Relaxed crystal structures

PrCoSnH2 (P63/mmc), relaxed in r2SCAN:
{"group": "P6_3/mmc", "cell": {"a": 4.361, "c": 8.749}, "sites": [["Pr", "2a", 0, 0, 0], ["Co", "2c", "1/3", "2/3", 0.25], ["Sn", "2d", "1/3", "2/3", 0.75], ["H", "4f", "1/3", "2/3", 0.0684]]}

PrCoCH (P42/mmc), relaxed in r2SCAN:
{"group": "P4_2/mmc", "cell": {"a": 3.696, "c": 7.426}, "sites": [["Pr", "2e", 0, 0, 0.25], ["Co", "2b", 0.5, 0.5, 0], ["C", "2c", 0, 0.5, 0], ["H", "2f", 0.5, 0.5, 0.25]]}

Pr2MnCoC2 (P42/mcm), relaxed in r2SCAN:
{"group": "P4_2/mcm", "cell": {"a": 5.369, "c": 7.434}, "sites": [["Pr", "4e", 0, 0.5, 0.25], ["Mn", "2a", 0, 0, 0], ["Co", "2c", 0.5, 0.5, 0], ["C", "4i", 0.2558, 0.2558, 0]]}

PrThCo2C2 (P-4m2), relaxed in r2SCAN:
{"group": "P-4m2", "cell": {"a": 3.677, "c": 7.481}, "sites": [["Pr", "1a", 0, 0, 0], ["Th", "1d", 0, 0, 0.5], ["Co", "2f", 0.5, 0.5, 0.2579], ["C", "2g", 0, 0.5, 0.2559]]}

PrCoH (I41/amd), relaxed in r2SCAN:
{"group": "I4_1/amd", "origin": 2, "cell": {"a": 3.981, "c": 26.043}, "sites": [["Pr", "8e", 0, 0.25, 0.1778], ["Co", "8e", 0, 0.25, 0.0188], ["H", "4a", 0, 0.75, 0.125], ["H", "4b", 0, 0.25, 0.375]]}

PrCoH (I41/amd), no spin, relaxed in r2SCAN:
{"group": "I4_1/amd", "origin": 2, "cell": {"a": 3.998, "c": 25.192}, "sites": [["Pr", "8e", 0, 0.25, 0.1806], ["Co", "8e", 0, 0.25, 0.0131], ["H", "4a", 0, 0.75, 0.125], ["H", "4b", 0, 0.25, 0.375]]}

Pr2CoNiC2 (I41/amd), relaxed in r2SCAN:
{"group": "I4_1/amd", "origin": 2, "cell": {"a": 7.341, "c": 15.031}, "sites": [["Pr", "16g", 0.2498, 0.4998, 0.875], ["Co", "8e", 0, 0.25, -0.0001], ["Ni", "8e", 0, 0.25, 0.5], ["C", "16h", 0, 0.999, 0.2499]]}

Pr2Co2In (I41/amd), relaxed in r2SCAN:
{"group": "I4_1/amd", "origin": 2, "cell": {"a": 4.014, "c": 28.826}, "sites": [["Pr", "8e", 0, 0.25, 0.4421], ["Co", "8e", 0, 0.25, 0.9809], ["In", "4a", 0, 0.75, 0.125]]}
